Relaxed surfaces of Sr7In3N2 (Cmmm)

Miller indices refer to the conventional cell with roughly a = 5.1 Å, b = 25.8 Å, c = 5.2 Å. A slab's termination, or an adsorbate's site, needn't be the most stable one. Unless it was free, the lattice is the bulk crystal's, which may come from another functional.

A (100) slab (12 In, 8 N and 28 Sr atoms), relaxed in PBEsol with the first 24 atoms held:
48
Lattice="5.1758 0 0 0 26.0556 0 0 0 23.1452" pbc="T T F"
Sr 0 0 10.282
Sr 2.588 2.609 10.282
N 0 2.713 10.282
Sr 0 5.151 10.282
In 2.588 7.512 10.282
Sr 0 10.405 10.282
In 2.588 13.028 10.282
Sr 0 15.65 10.282
In 2.588 18.543 10.282
Sr 0 20.904 10.282
N 0 23.342 10.282
Sr 2.588 23.446 10.282
In 2.588 0 12.863
Sr 0 2.623 12.863
In 2.588 5.516 12.863
Sr 0 7.877 12.863
N 0 10.315 12.863
Sr 2.588 10.418 12.863
Sr 0 13.028 12.863
Sr 2.588 15.637 12.863
N 0 15.741 12.863
Sr 0 18.179 12.863
In 2.588 20.54 12.863
Sr 0 23.433 12.863
Sr 0 7.904 7.577
Sr 0 18.152 7.577
Sr 2.588 10.454 7.687
Sr 0 13.028 7.72
Sr 2.588 15.601 7.687
Sr 0 2.668 7.757
N 0 10.332 7.807
N 0 15.724 7.807
Sr 0 23.387 7.757
In 2.588 0 7.975
In 2.588 5.513 8.066
In 2.588 20.543 8.066
In 2.588 7.515 15.079
In 2.588 18.54 15.079
In 2.588 13.028 15.17
N 0 2.696 15.339
N 0 23.359 15.339
Sr 0 0 15.425
Sr 0 10.36 15.388
Sr 0 15.696 15.388
Sr 2.588 2.574 15.458
Sr 2.588 23.482 15.458
Sr 0 5.124 15.568
Sr 0 20.932 15.568

A (110) slab (18 In, 12 N and 42 Sr atoms), relaxed in PBEsol:
72
Lattice="10.3516 0 0 0 13.2811 0 0 0 30.5949" pbc="T T F"
In 7.764 0.866 8.065
Sr 5.34 3.508 8.388
Sr 10.187 3.508 8.388
Sr 5.197 8.214 9.149
Sr 10.33 8.214 9.149
In 2.588 5.882 9.294
In 7.764 5.945 9.416
Sr 7.764 10.785 9.486
N 0.006 10.536 9.815
N 5.17 10.536 9.815
Sr 2.588 10.565 9.824
Sr 0.022 13.095 10.03
Sr 5.154 13.095 10.03
N 0.018 2.811 10.664
N 5.158 2.811 10.664
Sr 2.588 2.628 10.821
Sr 7.764 2.642 10.896
Sr 0.029 5.121 11.514
Sr 5.147 5.121 11.514
In 2.588 7.527 11.783
In 7.764 7.542 11.864
Sr 5.281 10.193 12.262
Sr 10.246 10.193 12.262
In 2.588 12.779 12.594
In 7.764 12.757 12.598
Sr 5.182 1.918 13.198
Sr 10.346 1.918 13.198
In 2.588 4.902 13.918
In 7.764 4.93 13.907
Sr 0.021 7.287 14.415
Sr 5.155 7.287 14.415
Sr 2.588 9.783 14.768
N 5.178 9.681 14.887
Sr 7.764 9.736 14.873
N 10.35 9.681 14.887
Sr 0 12.277 15.297
Sr 5.176 12.277 15.297
Sr 2.588 1.537 15.722
N 0.002 1.592 15.708
N 5.174 1.592 15.708
Sr 7.764 1.491 15.827
Sr 5.197 3.986 16.18
Sr 10.331 3.986 16.18
In 2.588 6.343 16.688
In 7.764 6.371 16.677
Sr 0.006 9.356 17.397
Sr 5.17 9.356 17.397
In 2.588 11.798 17.997
In 7.764 11.776 18.001
Sr 0.106 1.081 18.333
Sr 5.07 1.081 18.333
In 2.588 3.732 18.731
In 7.764 3.747 18.812
Sr 5.204 6.152 19.081
Sr 10.323 6.152 19.081
Sr 2.588 8.631 19.699
Sr 7.764 8.646 19.774
N 5.193 8.463 19.931
N 10.334 8.463 19.931
Sr 5.198 11.46 20.565
Sr 10.33 11.46 20.565
N 5.182 0.737 20.78
Sr 7.764 0.708 20.771
N 10.346 0.737 20.78
Sr 2.588 0.488 21.108
In 2.588 5.329 21.179
In 7.764 5.392 21.301
Sr 0.021 3.06 21.446
Sr 5.155 3.06 21.446
Sr 0.165 7.766 22.207
Sr 5.011 7.766 22.207
In 2.588 10.408 22.53

A (021) slab (9 In, 6 N and 21 Sr atoms), relaxed in PBEsol with the first 17 atoms held:
36
Lattice="5.1635 0 0 -2.5817 14.0183 0 0 0 30.2906" pbc="T T F"
Sr 0 11.581 12.037
N 2.582 11.497 12.07
Sr 0 3.38 12.51
Sr 2.582 9.231 12.97
In 2.582 0.956 13.474
Sr 0 6.698 13.977
Sr 2.582 12.549 14.437
Sr 2.582 4.348 14.91
N 0 4.432 14.877
In 0 9.848 15.51
Sr 0 1.911 15.879
In 2.582 7.992 16.247
Sr 0 13.492 16.847
N 2.582 13.408 16.88
Sr 0 5.291 17.32
Sr 2.582 11.142 17.78
In 2.582 2.867 18.284
Sr 0 1.35 7.905
In 0 13.299 9.067
Sr 0 5.112 9.195
Sr 2.582 10.642 9.696
N 0 2.787 9.825
Sr 2.582 2.613 10.192
In 0 8.113 10.91
In 2.582 6.214 11.248
Sr 2.582 13.963 11.223
Sr 0 8.566 19.113
Sr 0 0.448 19.237
N 0 6.174 19.626
Sr 2.582 6.314 19.842
Sr 0 3.841 20.63
In 0 11.925 20.568
In 2.582 10.243 20.87
N 0 1.291 21.575
Sr 2.582 1.475 21.61
Sr 2.582 13.185 22.617

A (010) slab (3 In, 2 N and 7 Sr atoms), relaxed in PBEsol with the first 2 atoms held:
12
Lattice="5.1635 0 0 0 5.1758 0 0 0 25.8184" pbc="T T F"
Sr 0 0 12.851
In 2.582 2.588 13.216
Sr 0 0 7.82
In 2.582 2.588 8.03
N 0 0 10.323
Sr 2.582 0 10.411
Sr 0 2.588 10.399
In 0 2.588 15.249
Sr 2.582 0 15.474
N 2.582 0 17.844
Sr 0 0 18.046
Sr 2.582 2.588 18.072

A (001) slab (6 In, 4 N and 14 Sr atoms), relaxed in PBEsol with the first 12 atoms held:
24
Lattice="5.1635 0 0 -2.5817 13.0278 0 0 0 23.1637" pbc="T T F"
Sr 0 0 10.288
Sr 2.582 2.623 10.288
N 0 2.713 10.288
Sr 0 5.151 10.288
Sr 2.582 7.877 10.288
N 2.582 10.315 10.288
Sr 0 10.405 10.288
In 2.582 0 12.876
Sr 0 2.609 12.876
In 2.582 5.516 12.876
In 0 7.512 12.876
Sr 2.582 10.418 12.876
Sr 0 2.668 7.751
Sr 2.582 10.359 7.751
In 2.582 5.58 7.934
In 0 7.447 7.934
In 2.582 0 7.984
N 0 2.634 15.327
N 2.582 10.393 15.327
Sr 0 0 15.425
Sr 2.582 2.547 15.489
Sr 0 5.022 15.451
Sr 2.582 8.006 15.451
Sr 0 10.481 15.489

A (041) slab (18 In, 12 N and 42 Sr atoms), relaxed in PBEsol with the first 26 atoms held:
72
Lattice="10.3269 0 0 -2.5817 16.6397 0 0 0 27.557" pbc="T T F"
Sr 0 3.22 11.752
Sr 5.163 3.22 11.752
Sr 0 6.873 12.155
Sr 5.163 6.873 12.155
Sr 0 10.473 12.6
Sr 5.163 10.473 12.6
In 0 13.931 13.157
In 5.163 13.931 13.157
N 0 1.096 13.44
N 5.163 1.096 13.44
Sr 2.582 1.167 13.384
Sr 7.745 1.167 13.384
In 2.582 4.83 13.778
In 7.745 4.83 13.778
N 0 8.564 14.117
N 5.163 8.564 14.117
Sr 2.582 8.493 14.173
Sr 7.745 8.493 14.173
In 2.582 12.368 14.4
In 7.745 12.368 14.4
Sr 2.582 15.827 14.957
Sr 7.745 15.827 14.957
Sr 0 2.787 15.402
Sr 5.163 2.787 15.402
Sr 0 6.44 15.805
Sr 5.163 6.44 15.805
Sr 7.754 16.429 7.877
Sr 0.001 3.564 8.145
Sr 5.163 3.21 8.232
Sr 5.168 7.133 8.44
Sr -0.009 7.294 8.497
Sr 4.907 14.559 9.047
Sr 0.352 14.522 9.057
N 7.565 14.662 9.315
In 5.121 10.39 9.407
In 0.069 10.499 9.385
In 2.445 1.58 9.688
In 7.885 1.608 9.697
N 2.597 14.422 9.715
N 5.163 5.114 9.759
N 0 5.27 9.808
Sr 2.588 5.18 10.176
Sr 7.739 5.185 10.175
In 2.597 8.856 10.228
In 7.729 8.884 10.209
Sr 7.728 12.501 10.319
Sr 2.611 12.444 10.877
Sr 2.593 16.263 11.242
Sr 7.734 16.014 11.391
Sr 5.174 10.285 16.166
Sr -0.011 10.037 16.315
Sr -0.029 13.856 16.68
Sr 5.18 13.798 17.238
In 2.566 0.804 17.329
In 7.762 0.776 17.348
Sr 2.576 4.48 17.381
Sr 7.752 4.475 17.382
N 5.164 4.39 17.749
N 0 4.546 17.798
N -0.015 11.877 17.842
In 2.718 8.08 17.869
In 7.605 8.052 17.86
N 5.343 11.638 18.242
In 2.513 15.801 18.172
In 7.788 15.91 18.15
Sr 8.001 11.74 18.51
Sr 2.23 11.778 18.5
Sr 5.173 2.366 19.06
Sr -0.004 2.527 19.117
Sr 0.001 6.449 19.325
Sr 5.163 6.096 19.412
Sr 5.155 9.87 19.68

A (131) slab (12 In, 8 N and 28 Sr atoms), relaxed in PBEsol with the first 17 atoms held:
48
Lattice="7.311 0 0 -1.8409 14.1347 0 0 0 28.882" pbc="T T F"
Sr 3.647 6.166 12.4
In -0.009 6.502 12.542
N 5.47 11.634 12.719
Sr 1.823 3.126 13.104
Sr 5.479 3.114 13.099
Sr 0 0 13.771
In 3.655 0 13.771
Sr -0.009 11.021 14.444
Sr 3.647 11.008 14.438
N 0 2.501 14.824
In 5.479 7.633 15.001
Sr 1.823 7.969 15.142
Sr 0 4.748 15.769
In 3.655 5.084 15.911
N 1.823 10.216 16.088
Sr 1.832 1.696 16.468
Sr 5.488 1.708 16.473
Sr 3.888 13.793 8.087
Sr 1.422 11.165 8.18
In 4.909 10.455 8.58
Sr -0.346 7.768 9.212
In 3.211 8.239 9.3
N 1.978 13.13 9.342
Sr 4.892 4.519 9.542
Sr 1.184 4.608 10.095
Sr 3.316 1.287 10.332
In 6.999 1.475 10.561
N 6.254 6.053 10.696
Sr -0.304 12.446 10.936
N 3.267 3.973 11.228
Sr 3.375 12.348 11.241
In 1.691 9.18 11.716
Sr 5.402 9.353 11.915
Sr 1.874 12.669 17.052
In 5.476 12.697 17.259
Sr -0.089 9.662 17.709
Sr 3.515 9.516 17.78
In 1.839 6.09 18.212
N 3.691 1.088 18.396
Sr 5.522 6.578 18.696
In 0.07 3.593 19.085
Sr 3.645 3.393 19.193
Sr 1.911 0.187 19.748
N 6.156 8.658 19.693
Sr 5.483 0.229 19.754
In 1.837 11.368 20.28
Sr 0.846 8.052 20.774
Sr 5.374 10.545 20.801

A (151) slab (12 In, 8 N and 28 Sr atoms), relaxed in PBEsol with the first 22 atoms held:
48
Lattice="7.311 0 0 1.8059 15.9135 0 0 0 27.2469" pbc="T T F"
In 5.444 15.597 11.952
Sr 1.806 3.101 12.117
Sr 5.461 3.112 12.125
Sr 3.629 6.298 12.127
In 7.285 6.298 12.127
Sr 1.797 9.484 12.129
Sr 5.453 9.494 12.137
Sr 7.276 12.614 12.093
Sr 9.099 15.895 12.162
In 3.621 12.912 12.302
N 7.293 1.977 13.562
N 3.629 8.519 13.685
In 1.797 13.497 14.945
Sr 1.815 1.013 15.118
Sr 5.47 1.002 15.11
In 3.638 4.198 15.12
Sr 7.293 4.198 15.12
Sr 1.806 7.395 15.13
Sr 5.461 7.384 15.122
Sr 3.629 10.515 15.085
Sr 5.453 13.796 15.154
In 7.285 10.813 15.295
Sr 1.863 5.046 9.134
Sr 5.422 11.457 9.133
Sr 3.801 1.89 9.18
In 7.316 1.922 9.209
Sr 5.42 5.155 9.187
Sr 7.34 8.452 9.237
Sr 1.699 11.701 9.217
In 3.649 8.357 9.255
Sr 3.462 14.835 9.311
In 7.39 14.878 9.511
N 3.656 4.037 10.344
N 7.217 10.581 10.439
N 1.825 13.671 10.651
N 3.592 12.739 16.596
N 5.512 15.829 16.808
N 7.267 6.459 16.903
In 5.339 11.532 17.736
Sr 1.956 11.574 17.936
Sr 3.582 2.044 18.01
In 7.274 2.139 17.992
In 3.607 8.574 18.038
Sr 3.719 14.708 18.03
Sr 5.502 5.341 18.06
Sr 1.749 5.451 18.113
Sr 7.122 8.606 18.067
Sr 7.306 14.953 18.113
